Relaxed structures: Cmcm ScSi(010) on Pnnm Zr2Se(110)

5 cells of ScSi(010) on 1 of Zr2Se(110), with [001] along [001]; the film is strained by +1.7% and −1.2% in the plane and +0.0% along its normal. The learned potential PET-MAD placed the film on the substrate, for up to three pairs of terminations. DFT then relaxed up to 6 Å on each side of the interface, with the rest of the substrate held and the rest of the film rigid, and the same atoms of each slab alone.

The interface (30 Sc, 24 Se, 30 Si and 48 Zr atoms), relaxed in r2SCAN+rVV10:
132
Lattice="3.618 0 0 0 20.2616 0 0 0 46.08" pbc="T T F"
Zr 1.811 7.873 6.509
Se 0.003 12.833 7.115
Zr 1.809 14.903 7.138
Se 1.805 5.263 7.284
Se 0.001 16.951 7.437
Zr 0.003 10.024 7.495
Zr 3.616 3.307 7.763
Zr 3.614 19.662 7.977
Se 1.808 1.4 8.493
Zr 3.614 6.572 9.002
Se 1.809 8.717 9.079
Zr 1.811 12.093 9.057
Zr 0 14.746 9.441
Zr 1.809 17.316 9.535
Zr 1.806 4.104 9.988
Se 0.001 19.161 10.529
Zr 0 1.596 10.723
Zr 0 9.775 10.825
Se 0.002 12.495 11.1
Zr 1.806 7.302 11.553
Zr 1.809 14.351 12.017
Zr 0 16.928 12.188
Se 1.809 2.696 12.495
Zr 0 4.802 12.483
Zr 1.809 19.569 12.507
Se 1.809 9.935 12.889
Zr 0 11.893 13.748
Zr 0 8.204 14.05
Zr 0 1.406 14.096
Se 1.809 6.115 14.077
Se 0 14.801 14.075
Se 0 18.816 14.45
Zr 1.809 16.75 14.769
Zr 1.809 3.652 15.261
Zr 1.809 10.213 15.749
Zr 1.809 13.522 15.684
Zr 1.809 20.084 16.172
Zr 1.809 6.985 16.664
Se 0 4.92 16.983
Zr 0 2.067 17.338
Se 0 8.935 17.359
Zr 0 15.531 17.384
Se 1.809 17.62 17.357
Zr 0 11.843 17.685
Se 1.809 13.801 18.545
Se 1.809 0.777 18.938
Zr 1.809 4.166 18.926
Zr 0 18.933 18.951
Zr 0 6.807 19.246
Zr 1.809 9.384 19.416
Zr 1.809 16.421 19.891
Se 0 11.235 20.387
Zr 0 1.946 20.531
Zr 0 13.951 20.672
Se 0 4.65 20.972
Zr 1.809 19.574 21.331
Zr 1.809 6.489 21.97
Zr 0 9.071 22.156
Se 1.809 1.973 22.504
Zr 1.809 11.762 22.454
Se 1.809 14.89 22.515
Zr 0.001 17.046 22.452
Zr 0 0.192 23.457
Zr 0 3.75 23.51
Se 0.001 6.976 24.091
Se 1.809 18.561 24.081
Se 0 10.981 24.39
Zr 0.001 13.759 24.35
Zr 1.81 8.925 24.852
Zr 1.81 16.164 25.096
Zr 1.81 1.713 25.245
Zr 1.81 5.342 25.287
Sc 0.002 19.422 27.026
Sc 0.001 7.24 27.148
Sc 0.001 11.217 27.085
Sc 0.001 3.319 27.209
Sc 0.001 15.334 27.341
Si 1.81 13.299 27.396
Si 1.81 9.246 27.642
Si 1.81 17.387 27.686
Si 1.81 1.183 27.833
Si 1.81 5.283 27.911
Si 0.001 13.275 29.23
Si 0.001 9.275 29.277
Si 0.001 17.37 29.334
Si 0.001 1.155 29.387
Si 0.001 5.247 29.44
Sc 1.81 11.301 29.856
Sc 1.81 15.3 29.897
Sc 1.81 19.388 29.89
Sc 1.81 3.193 29.963
Sc 1.81 7.288 29.95
Sc 0.001 1.157 32.102
Sc 0.001 5.209 32.102
Sc 0.001 9.262 32.102
Sc 0.001 13.314 32.102
Sc 0.001 17.366 32.102
Si 1.81 3.183 32.671
Si 1.81 7.235 32.671
Si 1.81 11.288 32.671
Si 1.81 15.34 32.671
Si 1.81 19.392 32.671
Si 0.001 3.183 34.276
Si 0.001 7.235 34.276
Si 0.001 11.287 34.276
Si 0.001 15.34 34.276
Si 0.001 19.392 34.276
Sc 1.81 1.157 34.845
Sc 1.81 5.209 34.845
Sc 1.81 9.261 34.845
Sc 1.81 13.314 34.845
Sc 1.81 17.366 34.845
Sc 3.614 3.184 37.008
Sc 3.614 7.236 37.008
Sc 3.614 11.288 37.008
Sc 3.614 15.341 37.008
Sc 3.614 19.393 37.008
Si 1.804 1.158 37.595
Si 1.804 5.21 37.595
Si 1.804 9.263 37.595
Si 1.804 13.315 37.595
Si 1.804 17.367 37.595
Si 3.614 1.16 39.198
Si 3.614 5.212 39.198
Si 3.614 9.265 39.198
Si 3.614 13.317 39.198
Si 3.614 17.369 39.198
Sc 1.804 3.188 39.625
Sc 1.804 7.24 39.625
Sc 1.804 11.292 39.625
Sc 1.804 15.345 39.625
Sc 1.804 19.397 39.625

The strained slab of Cmcm ScSi(010) alone (30 Sc and 30 Si atoms), relaxed in r2SCAN+rVV10:
60
Lattice="3.618 0 0 0 20.2616 0 0 0 25.6" pbc="T T F"
Sc 0.005 3.197 6.615
Sc 0.005 7.249 6.614
Sc 0.005 11.301 6.614
Sc 0.005 15.354 6.615
Sc 0.005 19.406 6.614
Si 1.814 1.171 7.01
Si 1.814 5.223 7.01
Si 1.814 9.275 7.01
Si 1.814 13.328 7.01
Si 1.814 17.38 7.01
Si 0.005 1.171 8.66
Si 0.005 5.223 8.66
Si 0.005 9.275 8.66
Si 0.005 13.328 8.66
Si 0.005 17.38 8.66
Sc 1.815 3.197 9.222
Sc 1.814 7.249 9.222
Sc 1.814 11.301 9.222
Sc 1.815 15.354 9.222
Sc 1.815 19.406 9.222
Sc 0.007 1.17 11.43
Sc 0.007 5.222 11.43
Sc 0.007 9.275 11.43
Sc 0.007 13.327 11.43
Sc 0.007 17.379 11.43
Si 1.816 3.196 11.999
Si 1.816 7.248 11.999
Si 1.816 11.301 11.999
Si 1.816 15.353 11.999
Si 1.816 19.405 11.999
Si 0.007 3.196 13.603
Si 0.007 7.248 13.603
Si 0.007 11.3 13.603
Si 0.007 15.353 13.603
Si 0.007 19.405 13.603
Sc 1.816 1.17 14.172
Sc 1.816 5.222 14.172
Sc 1.816 9.274 14.172
Sc 1.816 13.327 14.172
Sc 1.816 17.379 14.172
Sc 0.001 3.197 16.335
Sc 0.001 7.249 16.335
Sc 0.001 11.301 16.335
Sc 0.001 15.354 16.335
Sc 0.001 19.406 16.335
Si 1.809 1.171 16.923
Si 1.809 5.223 16.923
Si 1.809 9.276 16.923
Si 1.809 13.328 16.923
Si 1.809 17.38 16.923
Si 0.001 1.173 18.526
Si 0.001 5.225 18.526
Si 0.001 9.278 18.526
Si 0.001 13.33 18.526
Si 0.001 17.382 18.526
Sc 1.809 3.201 18.952
Sc 1.809 7.253 18.952
Sc 1.809 11.305 18.952
Sc 1.809 15.358 18.952
Sc 1.809 19.41 18.952

The interface (30 Sc, 24 Se, 30 Si and 48 Zr atoms), relaxed in r2SCAN+rVV10:
132
Lattice="3.618 0 0 0 20.2616 0 0 0 46.08" pbc="T T F"
Zr 1.804 10.333 6.577
Zr 1.808 13.285 6.577
Zr 1.81 20.189 7.119
Zr 1.808 7.014 7.617
Se 0 4.925 7.669
Se 1.807 17.567 7.897
Zr 0.002 2.098 8.098
Se 3.617 8.976 8.122
Zr 0 15.475 8.121
Zr 0.001 11.827 8.529
Se 1.809 13.808 9.299
Zr 1.81 4.208 9.647
Zr 3.615 18.902 9.601
Se 1.809 0.787 9.682
Zr 0 6.818 10.012
Zr 1.806 9.394 10.204
Zr 1.807 16.434 10.569
Se 0.001 11.237 11.149
Zr 0.001 1.871 11.425
Zr 0.001 13.964 11.382
Se 0 4.597 11.704
Zr 1.809 19.664 12.161
Zr 1.809 6.44 12.636
Zr 0 9.017 12.806
Zr 1.809 11.658 13.125
Se 1.809 15.046 13.113
Zr 0 17.152 13.101
Se 1.809 2.023 13.507
Zr 0 3.981 14.367
Zr 0 0.292 14.668
Se 0 6.889 14.693
Zr 0 13.756 14.714
Se 1.809 18.465 14.695
Se 0 10.904 15.068
Zr 1.809 8.838 15.387
Zr 1.809 16.002 15.88
Zr 1.809 5.61 16.302
Zr 1.809 2.302 16.368
Zr 1.809 12.172 16.79
Zr 1.809 19.335 17.282
Se 0 17.27 17.601
Se 0 1.023 17.977
Zr 0 7.62 18.002
Se 1.809 9.708 17.975
Zr 0 14.417 17.956
Zr 0 3.931 18.303
Se 1.809 5.889 19.163
Zr 1.809 16.516 19.545
Zr 0 11.021 19.569
Se 1.809 13.127 19.556
Zr 0 19.157 19.864
Zr 1.809 1.472 20.034
Zr 1.83 8.481 20.479
Se 3.58 3.314 20.915
Zr 3.602 6.005 21.196
Zr 0.078 14.222 21.388
Se 3.609 16.914 21.658
Zr 1.899 11.835 22.059
Zr 3.549 1.085 22.543
Zr 1.76 18.779 22.452
Zr 1.729 3.825 22.901
Zr 0.003 9.187 22.857
Se 1.779 6.968 22.96
Se 2.032 14.514 23.657
Se 2.061 10.748 24.529
Se 3.461 19.18 24.488
Zr 0.25 16.474 24.553
Se 3.473 2.954 24.709
Zr 3.561 5.74 24.735
Zr 0.286 12.814 24.811
Zr 1.609 0.922 24.966
Zr 1.442 8.291 25.327
Sc 2.455 14.839 26.87
Sc 2.685 18.956 27.067
Sc 2.706 2.843 27.237
Sc 2.53 10.857 27.167
Sc 2.625 6.867 27.409
Si 0.742 16.875 27.458
Si 0.684 12.872 27.572
Si 0.913 0.743 27.652
Si 0.822 4.862 27.673
Si 0.781 8.903 27.844
Si 2.58 16.896 29.142
Si 2.539 12.916 29.21
Si 2.672 0.714 29.279
Si 2.648 4.797 29.333
Si 2.587 8.899 29.412
Sc 0.74 14.92 29.784
Sc 0.826 18.923 29.796
Sc 0.848 2.759 29.867
Sc 0.803 6.827 29.928
Sc 0.759 10.927 29.888
Sc 2.605 0.74 32.047
Sc 2.605 4.792 32.047
Sc 2.605 8.844 32.047
Sc 2.605 12.897 32.047
Sc 2.605 16.949 32.047
Si 0.796 2.766 32.616
Si 0.796 6.818 32.616
Si 0.796 10.87 32.616
Si 0.796 14.923 32.616
Si 0.796 18.975 32.616
Si 2.605 2.765 34.22
Si 2.605 6.818 34.22
Si 2.605 10.87 34.22
Si 2.605 14.922 34.22
Si 2.605 18.975 34.22
Sc 0.796 0.739 34.79
Sc 0.796 4.792 34.79
Sc 0.796 8.844 34.79
Sc 0.796 12.896 34.79
Sc 0.796 16.949 34.79
Sc 2.6 2.766 36.952
Sc 2.6 6.819 36.952
Sc 2.6 10.871 36.952
Sc 2.6 14.923 36.952
Sc 2.6 18.976 36.952
Si 0.79 0.741 37.54
Si 0.79 4.793 37.54
Si 0.79 8.845 37.54
Si 0.79 12.898 37.54
Si 0.79 16.95 37.54
Si 2.6 0.743 39.143
Si 2.6 4.795 39.143
Si 2.6 8.847 39.143
Si 2.6 12.9 39.143
Si 2.6 16.952 39.143
Sc 0.79 2.77 39.569
Sc 0.79 6.823 39.569
Sc 0.79 10.875 39.569
Sc 0.79 14.927 39.569
Sc 0.79 18.98 39.569

The interface (30 Sc, 24 Se, 30 Si and 48 Zr atoms), relaxed in r2SCAN+rVV10:
132
Lattice="3.618 0 0 0 20.2616 0 0 0 48" pbc="T T F"
Zr 1.808 13.461 7.317
Zr 1.81 20.188 7.819
Se 0.002 4.904 8.43
Zr 1.808 6.971 8.461
Se 1.806 17.583 8.626
Zr 0.003 2.091 8.797
Se 3.617 9.027 8.774
Zr 3.617 15.499 8.886
Zr 3.617 11.848 9.14
Se 1.809 13.769 10.015
Zr 3.616 18.915 10.319
Se 1.81 0.797 10.385
Zr 1.811 4.162 10.374
Zr 3.616 6.817 10.76
Zr 1.807 9.382 10.881
Zr 1.808 16.444 11.292
Se 0 11.237 11.808
Zr 0.001 1.858 12.136
Zr 0.001 13.944 12.09
Se 0.001 4.578 12.418
Zr 1.809 19.664 12.861
Zr 1.809 6.44 13.335
Zr 0 9.017 13.506
Zr 1.809 11.658 13.825
Se 1.809 15.046 13.813
Zr 0 17.152 13.801
Se 1.809 2.023 14.207
Zr 0 3.981 15.066
Zr 0 0.292 15.367
Se 0 6.889 15.393
Zr 0 13.756 15.413
Se 1.809 18.465 15.395
Se 0 10.904 15.768
Zr 1.809 8.838 16.087
Zr 1.809 16.002 16.579
Zr 1.809 5.61 17.002
Zr 1.809 2.302 17.067
Zr 1.809 12.172 17.49
Zr 1.809 19.335 17.982
Se 0 17.27 18.301
Se 0 1.023 18.677
Zr 0 7.62 18.702
Se 1.809 9.708 18.675
Zr 0 14.417 18.656
Zr 0 3.931 19.003
Se 1.809 5.889 19.863
Zr 1.809 16.516 20.244
Zr 0 11.021 20.268
Se 1.809 13.127 20.256
Zr 0 19.157 20.563
Zr 1.809 1.472 20.734
Zr 1.809 8.509 21.209
Se 0 3.308 21.683
Zr 0 14.303 21.861
Zr 0 6.033 21.966
Se 0 16.984 22.339
Zr 1.809 11.68 22.629
Zr 1.809 18.795 23.293
Zr 0 1.083 23.404
Zr 1.809 3.789 23.721
Se 1.809 7.005 23.763
Zr 0 9.184 23.8
Se 1.809 14.548 23.857
Zr 0 12.622 24.638
Zr 0 16.241 25.087
Se 0 19.112 25.411
Zr 0 5.78 25.521
Se 1.809 10.764 25.464
Se 0 2.977 25.603
Zr 1.809 0.916 25.956
Zr 1.809 8.227 26.274
Zr 1.809 13.825 26.459
Sc 0 11.107 28.038
Sc 0 19.212 28.209
Sc 0 2.99 28.264
Sc 0 15.228 28.404
Sc 0 7.076 28.453
Si 1.809 0.965 28.73
Si 1.809 5.041 28.68
Si 1.809 17.243 28.797
Si 1.809 9.132 28.878
Si 1.809 13.079 28.98
Si 0 0.983 30.373
Si 0 5.01 30.414
Si 0 17.255 30.442
Si 0 9.107 30.477
Si 0 13.129 30.52
Sc 1.809 3.012 30.987
Sc 1.809 7.037 31.02
Sc 1.809 11.108 31.024
Sc 1.809 15.209 31.022
Sc 1.809 19.249 31.009
Sc 0 0.988 33.206
Sc 0 5.04 33.206
Sc 0 9.092 33.206
Sc 0 13.145 33.206
Sc 0 17.197 33.206
Si 1.809 3.014 33.776
Si 1.809 7.066 33.776
Si 1.809 11.118 33.776
Si 1.809 15.171 33.776
Si 1.809 19.223 33.776
Si 0 3.014 35.38
Si 0 7.066 35.38
Si 0 11.118 35.38
Si 0 15.171 35.38
Si 0 19.223 35.38
Sc 1.809 0.987 35.949
Sc 1.809 5.04 35.949
Sc 1.809 9.092 35.949
Sc 1.809 13.144 35.949
Sc 1.809 17.197 35.949
Sc 3.612 3.014 38.112
Sc 3.612 7.067 38.112
Sc 3.612 11.119 38.112
Sc 3.612 15.171 38.112
Sc 3.612 19.224 38.112
Si 1.803 0.989 38.7
Si 1.803 5.041 38.7
Si 1.803 9.093 38.7
Si 1.803 13.146 38.7
Si 1.803 17.198 38.7
Si 3.613 0.991 40.303
Si 3.613 5.043 40.303
Si 3.613 9.095 40.303
Si 3.613 13.148 40.303
Si 3.613 17.2 40.303
Sc 1.802 3.018 40.729
Sc 1.802 7.071 40.729
Sc 1.802 11.123 40.729
Sc 1.802 15.175 40.729
Sc 1.802 19.228 40.729
